Relaxed structures: Pm-3m NiAl(110) on P42/mnm GeO2(100)

8 cells of NiAl(110) on 7 of GeO2(100), with [1-13] along [02-1]; the film is strained by −1.1% and −3.0% in the plane and +1.6% along its normal. The learned potential PET-MAD placed the film on the substrate, for up to three pairs of terminations. DFT then relaxed up to 6 Å on each side of the interface, with the rest of the substrate held and the rest of the film rigid, and the same atoms of each slab alone.

The interface (48 Al, 56 Ge, 48 Ni and 112 O atoms), relaxed in r2SCAN+rVV10:
264
Lattice="2.8753 8.7991 0 -8.6258 4.3996 0 0 0 43.2" pbc="T T F"
O -2.876 1.603 6.88
O -0.001 1.603 6.88
O -5.751 6.002 6.88
O -2.876 6.002 6.88
O -0.001 6.002 6.88
O -5.751 10.402 6.88
O -2.876 10.402 6.88
Ge -1.438 2.125 7.852
Ge -7.189 6.524 7.852
Ge -4.314 6.524 7.852
Ge -1.438 6.524 7.852
Ge 1.437 6.524 7.852
Ge -4.314 10.924 7.852
Ge -1.438 10.924 7.852
O -5.75 3.203 8.623
O -2.875 3.203 8.623
O 0 3.203 8.623
O -5.75 7.603 8.623
O -2.875 7.603 8.623
O 0 7.603 8.623
O -5.75 12.002 8.623
O -1.438 0.923 9.237
O -7.188 5.323 9.237
O -4.313 5.323 9.237
O -1.438 5.323 9.237
O 1.438 5.323 9.237
O -4.313 9.722 9.237
O -1.438 9.722 9.237
Ge 0 0.002 10.051
Ge -5.75 4.402 10.051
Ge -2.875 4.402 10.051
Ge 0 4.402 10.051
Ge -5.75 8.802 10.051
Ge -2.875 8.802 10.051
Ge 0 8.801 10.051
O -4.312 3.545 10.895
O -1.437 3.545 10.895
O -7.188 7.944 10.895
O -4.312 7.944 10.895
O -1.437 7.944 10.895
O 1.438 7.944 10.895
O -4.312 12.344 10.895
O 0 1.345 11.402
O -5.751 5.744 11.402
O -2.875 5.744 11.402
O 0 5.744 11.402
O -5.751 10.144 11.402
O -2.875 10.144 11.402
O 0 10.144 11.402
Ge -4.313 2.2 12.254
Ge -1.438 2.2 12.254
Ge -7.188 6.599 12.254
Ge -4.313 6.599 12.254
Ge -1.438 6.599 12.254
Ge 1.438 6.599 12.254
Ge -4.313 10.999 12.254
O -5.75 3.055 13.109
O -2.875 3.055 13.109
O 0 3.055 13.109
O -5.75 7.455 13.109
O -2.875 7.455 13.109
O 0 7.455 13.109
O -5.75 11.855 13.109
O -1.438 0.856 13.598
O -7.188 5.255 13.598
O -4.313 5.255 13.598
O -1.438 5.255 13.598
O 1.438 5.255 13.598
O -4.313 9.655 13.598
O -1.438 9.655 13.598
Ge 0 0 14.453
Ge -5.75 4.4 14.453
Ge -2.875 4.4 14.453
Ge 0 4.4 14.453
Ge -5.75 8.799 14.453
Ge -2.875 8.799 14.453
Ge 0 8.799 14.453
O -4.313 3.544 15.309
O -1.438 3.544 15.309
O -7.188 7.943 15.309
O -4.313 7.943 15.309
O -1.438 7.943 15.309
O 1.438 7.943 15.309
O -4.313 12.343 15.309
O 0 1.344 15.797
O -5.75 5.744 15.797
O -2.875 5.744 15.797
O 0 5.744 15.797
O -5.75 10.143 15.797
O -2.875 10.143 15.797
O 0 10.143 15.797
Ge -4.313 2.2 16.653
Ge -1.438 2.2 16.653
Ge -7.188 6.599 16.653
Ge -4.313 6.599 16.653
Ge -1.438 6.599 16.653
Ge 1.438 6.599 16.653
Ge -4.313 10.999 16.653
O -5.75 3.055 17.509
O -2.875 3.055 17.509
O 0 3.055 17.509
O -5.75 7.455 17.509
O -2.875 7.455 17.509
O 0 7.455 17.509
O -5.75 11.855 17.509
O -1.438 0.856 17.997
O -7.188 5.255 17.997
O -4.313 5.255 17.997
O -1.438 5.255 17.997
O 1.438 5.255 17.997
O -4.313 9.655 17.997
O -1.438 9.655 17.997
Ge 0 0 18.853
Ge -5.75 4.4 18.853
Ge -2.875 4.4 18.853
Ge 0 4.4 18.853
Ge -5.75 8.799 18.853
Ge -2.875 8.799 18.853
Ge 0 8.799 18.853
O -4.298 7.915 19.635
O -4.304 3.515 19.694
O -1.426 3.552 19.743
O -7.222 7.928 19.693
O -1.43 7.93 19.7
O 1.437 7.95 19.695
O -4.317 12.32 19.661
O -5.766 5.674 20.205
O -2.903 5.718 20.206
O -5.747 10.081 20.198
O -2.891 10.117 20.249
O 0.011 10.132 20.247
O 0.014 1.361 20.283
O 0.036 5.715 20.251
Ge -1.432 6.536 21.021
Ge -4.377 6.664 21.009
Ge -1.453 11.005 21.038
Ge -1.434 2.208 21.065
Ge 1.518 6.624 21.102
Ge -7.125 6.661 21.087
Ge -4.375 11.028 21.059
O -5.782 3.133 21.838
O -5.73 7.547 21.779
O -2.87 7.494 21.798
O -2.88 3.116 21.906
O 0.011 7.492 21.86
O -5.721 11.884 21.871
O -0.022 2.972 22.186
O -1.497 5.328 22.46
O -4.381 5.457 22.471
O -1.413 9.781 22.48
O -1.498 1.007 22.599
O -7.174 5.435 22.595
O 1.522 5.482 22.605
O -4.229 9.8 22.553
Ge -2.997 4.483 23.113
Ge -2.816 8.714 23.091
Ge -5.814 4.343 23.166
Ge 0.012 8.684 23.188
Ge 0.206 4.678 23.572
Ge -0.025 1.571 23.687
Ge -5.557 9.453 23.891
O -4.396 3.674 24.05
O -1.438 7.991 24.073
O -6.74 8.028 24.152
O -3.999 8.213 24.35
O -6.879 3.921 24.582
O 1.077 8.136 24.559
O -2.309 4.608 24.809
Al 1.007 6.66 25.828
Ni -0.456 4.843 25.876
Al -7.049 8.046 25.948
Al -3.617 11.431 25.911
Ni -0.299 2.016 25.958
Al -2.488 3.121 26.006
Al -6.799 5.256 26.012
Al -3.409 8.702 26.033
Al 0.679 9.289 26.028
Al -2.847 5.84 26.107
Ni -1.269 7.653 26.143
Ni -5.501 10.012 26.171
Ni -4.636 4.189 26.283
Ni -5.005 6.791 26.289
Ni -1.496 10.334 26.28
Ni -5.787 12.559 26.383
Al -0.544 3.463 27.986
Ni 1.208 5.128 27.963
Al -0.931 6.183 28.03
Ni -7.032 6.726 28.047
Ni 0.829 7.878 28.029
Ni -6.688 3.963 28.084
Ni -2.71 4.483 28.136
Ni -3.102 7.29 28.075
Al -5.267 8.414 28.084
Ni -3.493 10.069 28.094
Al -0.214 0.737 28.176
Ni -2.359 1.805 28.156
Al -4.531 2.88 28.213
Al -4.875 5.582 28.214
Al -1.314 8.933 28.161
Al -5.64 11.165 28.235
Ni -0.401 2.093 30.15
Ni -0.751 4.815 30.098
Al 1.031 6.465 30.135
Al -7.231 8.129 30.116
Al -2.547 3.169 30.194
Ni -4.715 4.26 30.224
Al -6.868 5.375 30.165
Al -2.903 5.915 30.163
Ni -5.072 7.037 30.152
Ni -1.114 7.555 30.15
Al -3.276 8.661 30.158
Al 0.681 9.208 30.172
Ni -5.424 9.752 30.194
Ni -1.489 10.301 30.204
Al -3.64 11.418 30.183
Ni -5.786 12.53 30.218
Al -0.213 0.694 32.224
Ni -2.37 1.794 32.233
Al -4.526 2.894 32.224
Al -0.573 3.444 32.224
Ni -6.683 3.993 32.233
Ni -2.729 4.543 32.233
Ni 1.224 5.093 32.233
Al -4.886 5.644 32.224
Al -0.932 6.194 32.224
Ni -7.042 6.743 32.233
Ni -3.089 7.293 32.233
Ni 0.865 7.843 32.233
Al -5.245 8.393 32.224
Al -1.292 8.943 32.224
Ni -3.448 10.043 32.233
Al -5.605 11.143 32.224
Ni -0.393 2.069 34.234
Ni -4.706 4.268 34.234
Ni -0.752 4.818 34.234
Ni -5.065 7.018 34.234
Ni -1.112 7.568 34.234
Ni -5.424 9.768 34.234
Ni -1.471 10.318 34.234
Ni -5.784 12.518 34.234
Al -2.549 3.169 34.28
Al -6.862 5.369 34.28
Al -2.909 5.919 34.28
Al 1.045 6.469 34.28
Al -7.222 8.119 34.28
Al -3.268 8.669 34.28
Al 0.685 9.219 34.28
Al -3.627 11.418 34.28
Ni -2.37 1.794 36.234
Ni -6.683 3.994 36.234
Ni -2.729 4.544 36.234
Ni 1.224 5.094 36.234
Ni -7.042 6.744 36.234
Ni -3.089 7.293 36.234
Ni 0.865 7.843 36.234
Ni -3.448 10.043 36.234
Al -0.214 0.695 36.396
Al -4.526 2.895 36.396
Al -0.573 3.445 36.396
Al -4.886 5.645 36.396
Al -0.932 6.195 36.396
Al -5.245 8.394 36.396
Al -1.292 8.944 36.396
Al -5.605 11.144 36.396

The strained slab of Pm-3m NiAl(110) alone (48 Al and 48 Ni atoms), relaxed in r2SCAN+rVV10:
96
Lattice="2.8753 8.7991 0 -8.6258 4.3996 0 0 0 24" pbc="T T F"
Al -2.541 3.19 6.751
Al -6.854 5.389 6.751
Al -2.9 5.939 6.751
Al 1.053 6.489 6.751
Al -7.213 8.139 6.751
Al -3.26 8.689 6.751
Al 0.694 9.239 6.751
Al -3.619 11.439 6.751
Ni -0.384 2.09 6.98
Ni -4.697 4.29 6.98
Ni -0.744 4.839 6.98
Ni -5.057 7.039 6.98
Ni -1.103 7.589 6.98
Ni -5.416 9.789 6.98
Ni -1.463 10.339 6.98
Ni -5.775 12.539 6.98
Al -0.204 0.715 8.916
Ni -2.361 1.815 8.918
Al -4.517 2.915 8.916
Al -0.564 3.465 8.916
Ni -6.674 4.015 8.918
Ni -2.72 4.565 8.918
Ni 1.233 5.114 8.918
Al -4.877 5.664 8.916
Al -0.923 6.214 8.916
Ni -7.033 6.764 8.918
Ni -3.08 7.314 8.918
Ni 0.874 7.864 8.918
Al -5.236 8.414 8.916
Al -1.283 8.964 8.916
Ni -3.439 10.064 8.918
Al -5.596 11.164 8.916
Ni -0.384 2.09 10.956
Al -2.54 3.19 10.966
Ni -4.697 4.29 10.956
Ni -0.743 4.84 10.956
Al -6.853 5.389 10.966
Al -2.9 5.939 10.966
Al 1.054 6.489 10.966
Ni -5.056 7.039 10.956
Ni -1.103 7.589 10.956
Al -7.213 8.139 10.966
Al -3.259 8.689 10.966
Al 0.694 9.239 10.966
Ni -5.416 9.789 10.956
Ni -1.462 10.339 10.956
Al -3.619 11.439 10.966
Ni -5.775 12.539 10.956
Al -0.204 0.715 13.017
Ni -2.361 1.815 13.025
Al -4.517 2.915 13.017
Al -0.563 3.465 13.017
Ni -6.673 4.014 13.025
Ni -2.72 4.564 13.025
Ni 1.234 5.114 13.025
Al -4.876 5.665 13.017
Al -0.923 6.215 13.017
Ni -7.033 6.764 13.025
Ni -3.079 7.314 13.025
Ni 0.874 7.864 13.025
Al -5.236 8.414 13.017
Al -1.282 8.964 13.017
Ni -3.439 10.064 13.025
Al -5.595 11.164 13.017
Ni -0.383 2.09 15.027
Ni -4.696 4.289 15.027
Ni -0.743 4.839 15.027
Ni -5.056 7.039 15.027
Ni -1.102 7.589 15.027
Ni -5.415 9.789 15.027
Ni -1.462 10.339 15.027
Ni -5.774 12.539 15.027
Al -2.54 3.19 15.073
Al -6.853 5.39 15.073
Al -2.899 5.94 15.073
Al 1.054 6.49 15.073
Al -7.212 8.14 15.073
Al -3.259 8.69 15.073
Al 0.695 9.239 15.073
Al -3.618 11.439 15.073
Ni -2.36 1.815 17.027
Ni -6.673 4.015 17.027
Ni -2.72 4.565 17.027
Ni 1.234 5.115 17.027
Ni -7.033 6.764 17.027
Ni -3.079 7.314 17.027
Ni 0.874 7.864 17.027
Ni -3.439 10.064 17.027
Al -0.204 0.716 17.188
Al -4.517 2.916 17.188
Al -0.564 3.466 17.188
Al -4.877 5.665 17.188
Al -0.923 6.215 17.188
Al -5.236 8.415 17.188
Al -1.282 8.965 17.188
Al -5.595 11.165 17.188
